Relaxed structures from a DFT study of Mg on C's site in C (Fd-3m)

They can include metastable forms and reference structures, such as a clean host or a free molecule. Learned potentials proposed many of the starting structures, and made any amorphous part.

A periodic cell (C255Mg, charge -1, net moment 1 μB), relaxed in r2SCAN:
256
Lattice="-7.1201 7.1201 7.1201 7.1201 -7.1201 7.1201 7.1201 7.1201 -7.1201" pbc="T T T"
C 7.119 5.335 -5.336
C 5.335 7.116 -5.336
C 9.788 4.449 -4.449
C 8.01 6.218 -4.438
C 6.225 8.006 -4.441
C 4.437 9.791 -4.438
C 5.34 5.337 -3.559
C 8.898 5.334 -3.554
C 7.119 7.116 -3.554
C 5.335 8.9 -3.554
C 3.553 10.679 -3.554
C 9.789 2.671 -2.668
C 4.457 4.442 -2.674
C 8.011 4.447 -2.668
C 6.232 6.23 -2.668
C 4.449 8.013 -2.668
C 10.678 1.78 -1.778
Mg 1.781 3.562 -1.777
C 5.344 3.559 -1.781
C 8.899 3.56 -1.78
C 7.121 5.34 -1.778
C 3.584 5.365 -1.773
C 5.353 7.134 -1.778
C 3.559 8.902 -1.778
C 9.788 0.891 -0.891
C 4.457 2.666 -0.897
C 8.011 2.672 -0.892
C 11.565 2.669 -0.887
C 9.788 4.448 -0.891
C 6.234 4.451 -0.889
C 4.48 6.261 -0.888
C 2.67 8.015 -0.889
C 2.667 11.569 -0.891
C 0.887 13.346 -0.887
C 0.731 2.512 -0.711
C 2.86 4.641 -0.698
C 7.119 0.003 -0.004
C 1.748 1.744 0.037
C 5.34 1.781 -0.002
C 8.898 1.786 -0.005
C 12.445 1.774 0.008
C -0.037 3.529 0.037
C 3.583 3.567 0.025
C 7.121 3.561 0
C 10.677 3.559 0.001
C 5.352 5.346 0.006
C 8.9 5.336 -0.004
C 1.786 5.365 0.025
C 3.565 7.134 0.006
C 1.78 8.902 0
C 0.005 10.679 -0.005
C 3.554 10.682 -0.004
C 1.778 12.458 0.001
C -0.007 14.227 0.008
C 2.666 -0.894 0.893
C 9.787 -0.888 0.887
C 0.891 0.854 0.928
C 4.446 0.891 0.888
C 8.01 0.902 0.879
C 11.562 0.887 0.894
C -0.928 2.673 0.928
C 2.661 2.666 0.899
C 6.232 2.672 0.891
C 9.787 2.671 0.89
C 0.885 4.442 0.899
C 8.01 4.45 0.89
C 4.479 4.452 0.921
C 6.237 6.235 0.895
C 2.671 6.261 0.921
C 0.891 8.013 0.891
C 4.453 8.018 0.895
C -0.88 9.791 0.879
C 2.669 9.792 0.89
C 0.89 11.569 0.89
C -0.895 13.343 0.894
C 1.774 -0.02 1.801
C 5.335 0.003 1.777
C 8.894 0.02 1.76
C -0.009 1.772 1.796
C 3.556 1.781 1.782
C 7.119 1.785 1.776
C 10.674 1.78 1.784
C -1.802 3.555 1.801
C 1.777 3.559 1.786
C 5.353 3.561 1.795
C 8.899 3.561 1.781
C -0.001 5.337 1.782
C 3.565 5.346 1.794
C 7.123 5.341 1.784
C -1.778 7.116 1.777
C 1.78 7.134 1.795
C 5.343 7.125 1.785
C 0.004 8.9 1.776
C 3.56 8.904 1.784
C -1.761 10.675 1.76
C 1.779 10.68 1.78
C 8.011 -0.853 2.634
C -2.634 9.793 2.634
C 4.441 -0.887 2.667
C 11.566 -0.893 2.672
C 2.665 0.887 2.675
C 6.225 0.898 2.666
C 9.785 0.894 2.667
C 0.885 2.667 2.677
C 4.449 2.672 2.674
C 8.009 2.672 2.67
C -0.894 4.446 2.675
C 9.788 4.449 2.671
C 2.67 4.451 2.676
C 6.237 4.451 2.678
C -2.668 6.223 2.667
C 0.891 6.23 2.674
C 4.453 6.235 2.678
C -0.883 8.006 2.666
C 2.67 8.018 2.678
C 0.891 9.79 2.67
C -0.887 11.566 2.667
C 7.095 -3.529 3.536
C 8.868 -1.743 3.525
C -3.524 10.649 3.525
C 3.558 -3.559 3.561
C 5.325 -1.772 3.554
C 3.554 0.003 3.561
C 7.111 0.016 3.552
C 10.676 0.001 3.561
C 1.777 1.78 3.563
C 5.335 1.785 3.56
C 8.897 1.783 3.56
C -0.002 3.558 3.563
C 3.559 3.561 3.563
C 7.122 3.562 3.564
C -1.778 5.335 3.561
C 1.78 5.34 3.563
C 5.342 5.341 3.565
C -3.553 7.107 3.554
C 0.004 7.116 3.56
C 3.56 7.124 3.565
C -1.766 8.892 3.552
C 1.78 8.903 3.564
C 0.001 10.678 3.56
C 7.851 -2.491 4.293
C -4.272 9.632 4.293
C 4.445 -2.668 4.449
C 9.781 -0.882 4.447
C 8.005 0.896 4.447
C -4.449 6.226 4.449
C -0.885 9.787 4.447
C 6.229 -4.444 4.457
C 2.667 -0.891 4.452
C 6.193 -0.853 4.453
C 0.889 0.889 4.453
C 4.437 0.902 4.452
C -0.892 2.67 4.453
C 2.666 2.672 4.452
C 6.228 2.672 4.45
C 9.786 2.672 4.453
C -2.672 4.448 4.452
C 0.891 4.447 4.452
C 4.449 4.45 4.452
C 8.01 4.45 4.452
C -0.88 6.218 4.452
C 2.669 6.23 4.452
C 6.228 6.229 4.454
C -2.634 7.974 4.453
C 0.891 8.01 4.45
C 4.448 8.01 4.454
C 5.337 -3.559 5.342
C 3.557 -1.78 5.34
C 7.083 -1.743 5.31
C 1.779 0 5.341
C 5.319 0.02 5.336
C 8.898 0.005 5.339
C 0.002 1.783 5.342
C 3.553 1.786 5.339
C 7.118 1.783 5.339
C -1.781 3.56 5.341
C 1.778 3.56 5.341
C 5.339 3.561 5.34
C 8.898 3.56 5.34
C -3.561 5.338 5.34
C 0.005 5.334 5.339
C 3.554 5.336 5.342
C 7.119 5.339 5.342
C -5.34 7.118 5.342
C -1.761 7.1 5.336
C 1.779 7.12 5.34
C 5.323 7.104 5.346
C -3.524 8.865 5.31
C 0.001 8.9 5.339
C 7.095 -5.364 5.371
C 6.224 -2.673 6.228
C 0.89 -0.89 6.23
C 4.445 -0.888 6.228
C 8.005 -0.882 6.223
C -0.883 0.898 6.231
C 2.668 0.891 6.23
C 6.226 0.894 6.227
C -2.671 2.672 6.23
C 0.89 2.671 6.231
C 4.448 2.671 6.229
C 8.011 2.672 6.228
C -0.891 4.449 6.23
C 2.667 4.448 6.23
C 6.23 4.449 6.229
C -2.669 6.226 6.228
C 0.89 6.229 6.229
C 4.44 6.221 6.23
C -4.454 8.005 6.228
C -0.887 8.007 6.227
C 6.2 7.981 6.23
C 5.338 -1.783 7.118
C 0.003 0.004 7.121
C 3.559 -0.003 7.116
C 7.119 0.001 7.118
C -1.778 1.784 7.121
C 1.78 1.78 7.12
C 5.342 1.78 7.116
C -0.001 3.561 7.12
C 3.559 3.559 7.119
C -1.784 5.34 7.116
C 1.778 5.34 7.119
C 5.336 5.336 7.12
C -3.564 7.12 7.118
C 3.555 7.117 7.12
C 4.445 -2.672 8.013
C 2.668 -0.899 8.002
C 6.23 -0.893 8.008
C 0.892 0.89 8.009
C 4.452 0.887 8.003
C -0.892 2.673 8.009
C 2.671 2.669 8.007
C -2.68 4.449 8.002
C 4.451 4.448 8.007
C 0.887 4.452 8.007
C -0.895 6.234 8.003
C 3.559 -1.784 8.898
C 1.784 -0.016 8.885
C 0.003 1.785 8.904
C 3.567 1.774 8.887
C -1.797 3.565 8.885
C 1.78 3.561 8.899
C -3.565 5.34 8.898
C -0.007 5.348 8.887
C 3.556 5.337 8.9
C 0.892 -0.891 9.79
C -0.886 0.895 9.796
C 2.668 0.861 9.762
C -2.672 2.673 9.79
C 0.895 2.676 9.791
C -0.92 4.449 9.761
C 2.666 4.448 9.786
C 1.78 -1.781 10.681
C 0.003 0.003 10.685
C -1.778 1.785 10.685
C 1.809 1.756 10.657
C 0.895 0.89 11.577

A periodic cell (C255Mg, charge -2), relaxed in r2SCAN:
256
Lattice="-7.1201 7.1201 7.1201 7.1201 -7.1201 7.1201 7.1201 7.1201 -7.1201" pbc="T T T"
C 7.122 5.342 -5.342
C 5.346 7.117 -5.336
C 4.453 6.226 -4.445
C 5.342 5.336 -3.556
C 3.562 7.117 -3.552
C 3.561 10.677 -3.557
C 9.819 2.701 -2.699
C 4.45 4.446 -2.666
C 8.04 4.48 -2.699
C 2.669 6.226 -2.665
C 6.233 6.229 -2.666
C 4.453 8.01 -2.665
C 2.669 9.789 -2.668
C 9.066 3.727 -1.946
C 10.681 1.784 -1.776
C 1.778 3.558 -1.777
C 5.337 3.556 -1.776
C 3.556 5.342 -1.777
C 7.123 5.342 -1.776
C 1.778 7.12 -1.778
C 5.337 7.123 -1.777
C 3.558 8.901 -1.778
C 2.668 0.89 -0.891
C 9.819 0.86 -0.858
C 0.889 2.67 -0.89
C 4.448 2.67 -0.89
Mg 8.009 2.67 -0.89
C 2.668 4.45 -0.888
C 6.199 4.48 -0.858
C 0.889 6.23 -0.89
C 4.43 6.249 -0.884
C 2.663 8.016 -0.888
C 0.889 9.79 -0.89
C 2.663 11.565 -0.891
C 0 0 0
C 1.778 1.782 -0.002
C 5.337 1.784 -0.003
C 3.555 3.562 0.002
C 10.681 3.556 -0.003
C 1.778 5.34 0
C 8.895 5.342 -0.003
C 5.305 5.373 -0.004
C 0 7.12 -0.001
C 3.548 7.131 -0.001
C 1.777 8.902 -0.001
C 0.001 10.678 -0.001
C 3.558 10.679 -0.001
C 1.778 12.46 -0.001
C 9.066 1.613 0.167
C 6.952 3.727 0.167
C 2.669 -0.886 0.886
C 0.89 0.896 0.885
C 4.45 0.894 0.887
C 8.04 0.86 0.92
C 11.582 0.883 0.897
C 9.819 2.639 0.92
C -0.89 2.669 0.89
C 2.668 2.671 0.89
C 6.199 2.701 0.92
C 0.887 4.444 0.885
C 4.435 4.457 0.897
C 7.977 4.48 0.92
C 2.664 6.234 0.891
C 6.222 6.243 0.897
C 0.888 8.01 0.889
C 4.445 8.015 0.891
C 2.669 9.791 0.889
C 0.89 11.57 0.889
C -0.886 13.346 0.891
C 7.122 -1.783 1.782
C 1.778 0.011 1.77
C 5.342 0.004 1.777
C 8.894 -0.033 1.814
C 0 1.781 1.78
C 3.556 1.783 1.782
C 7.123 1.784 1.783
C 10.712 1.785 1.814
C -1.778 3.557 1.782
C 1.778 3.559 1.78
C 5.306 3.555 1.814
C 8.895 3.556 1.783
C 0 5.329 1.77
C 3.552 5.343 1.784
C 7.124 5.373 1.814
C 1.776 7.118 1.778
C 5.335 7.127 1.784
C -0.003 8.898 1.777
C 3.561 8.903 1.778
C 1.781 10.682 1.777
C 9.789 -2.675 2.674
C 0.894 -0.871 2.652
C 4.453 -0.886 2.666
C 8.014 -0.909 2.69
C -0.886 0.89 2.674
C 2.669 0.895 2.667
C 6.233 0.894 2.669
C 9.796 0.883 2.684
C -2.652 2.665 2.69
C 0.889 2.67 2.671
C 4.43 2.675 2.689
C 8.009 2.67 2.672
C -0.891 4.445 2.667
C 9.785 4.446 2.669
C 2.664 4.45 2.674
C 6.222 4.457 2.684
C 0.884 6.211 2.652
C 4.445 6.234 2.675
C -0.898 8.003 2.657
C 2.665 8.014 2.672
C 0.889 9.79 2.669
C -0.887 11.566 2.672
C 1.774 -1.747 3.527
C 0.003 7.087 3.527
C -1.815 8.905 3.527
C 7.12 -3.561 3.561
C 5.346 -1.777 3.557
C 8.898 -1.791 3.571
C 0.002 0.003 3.559
C 3.562 0.007 3.557
C 7.122 -0.002 3.563
C -1.77 1.781 3.571
C 1.778 1.781 3.561
C 5.337 1.783 3.563
C 8.901 1.778 3.564
C 0 3.559 3.561
C 3.548 3.559 3.571
C 7.117 3.562 3.564
C -1.785 5.333 3.557
C 1.776 5.337 3.559
C 5.335 5.343 3.568
C 8.896 5.342 3.563
C 3.555 7.124 3.564
C 1.775 8.904 3.558
C 0.002 10.676 3.558
C 4.462 -2.663 4.444
C 2.676 -0.877 4.444
C -0.898 6.217 4.444
C -2.685 8.003 4.444
C 0.857 7.98 4.421
C -0.921 9.759 4.421
C 9.788 -4.451 4.451
C 6.23 -4.449 4.451
C 8.011 -2.676 4.456
C 6.234 -0.886 4.45
C 0.89 0.891 4.451
C 4.453 0.895 4.45
C 8.01 0.89 4.452
C -0.886 2.668 4.456
C 2.663 2.672 4.456
C 6.229 2.671 4.452
C -2.675 4.445 4.45
C 0.888 4.449 4.451
C 8.008 4.45 4.452
C 4.445 4.45 4.455
C 2.665 6.231 4.454
C 6.229 6.234 4.455
C 4.448 8.014 4.454
C -0.168 8.733 5.174
C 7.12 -5.338 5.343
C 5.343 -3.558 5.339
C 7.12 -1.78 5.341
C 3.592 -1.747 5.345
C 1.781 0.004 5.339
C 5.35 0.011 5.342
C 0.001 1.781 5.343
C 3.558 1.781 5.341
C 7.121 1.782 5.342
C -1.781 3.559 5.341
C 1.777 3.559 5.343
C 5.339 3.559 5.342
C 8.897 3.558 5.342
C -3.572 5.329 5.342
C -0.003 5.336 5.339
C 3.561 5.337 5.343
C 7.12 5.34 5.342
C -5.343 7.12 5.341
C -1.814 7.087 5.345
C 1.775 7.118 5.344
C 5.342 7.118 5.343
C -3.565 8.898 5.339
C 6.23 -6.23 6.232
C 4.45 -4.45 6.231
C 6.23 -2.67 6.229
C 2.699 -2.64 6.199
C 0.889 -0.889 6.231
C 4.468 -0.871 6.225
C -0.891 0.891 6.232
C 2.669 0.891 6.229
C 6.234 0.896 6.229
C -2.671 2.67 6.231
C 0.889 2.67 6.231
C 4.449 2.67 6.231
C -0.891 4.449 6.229
C 2.669 4.449 6.232
C 6.234 4.444 6.232
C -6.231 6.23 6.231
C -2.69 6.211 6.225
C 0.889 6.229 6.231
C 4.468 6.211 6.236
C -0.921 7.98 6.199
C 5.343 -5.342 7.122
C 7.12 -3.562 7.118
C 5.342 -1.778 7.118
C -0.003 0.004 7.122
C 3.561 0.003 7.118
C -1.781 1.781 7.12
C 1.777 1.781 7.118
C 5.339 1.781 7.119
C 0.001 3.559 7.118
C 3.558 3.559 7.12
C -1.783 5.337 7.118
C 1.781 5.336 7.122
C 5.35 5.329 7.119
C -3.564 7.118 7.118
C 0.002 7.118 7.117
C 3.592 7.087 7.116
C 4.448 -2.674 8.007
C 2.665 -0.891 8.007
C 6.229 -0.894 8.006
C 0.888 0.891 8.01
C 4.445 0.89 8.006
C -0.886 2.672 8.005
C 2.663 2.668 8.005
C 6.229 2.669 8.009
C 0.89 4.449 8.01
C 4.453 4.445 8.011
C -2.667 4.45 8.006
C -0.887 6.231 8.007
C 2.676 6.217 8.017
C 3.555 -1.784 8.897
C 1.776 0.003 8.902
C 5.335 -0.003 8.893
C 0 1.781 8.9
C 3.548 1.781 8.89
C -1.77 3.559 8.89
C 1.778 3.559 8.9
C 5.337 3.557 8.898
C -3.558 5.343 8.893
C 3.562 5.333 8.904
C 0.884 -0.871 9.81
C 4.445 -0.894 9.787
C -0.891 0.895 9.794
C 2.664 0.89 9.787
C -2.652 2.675 9.772
C 0.889 2.67 9.791
C 4.43 2.665 9.772
C -4.444 4.457 9.777
C -0.886 4.45 9.787
C -3.528 3.555 10.647
C 0 0.011 10.692
C 3.552 -0.003 10.677
C -1.778 1.783 10.679
C 1.778 1.781 10.681
C 3.556 3.557 10.679
C 2.664 -0.894 11.57
C 0.887 0.896 11.576
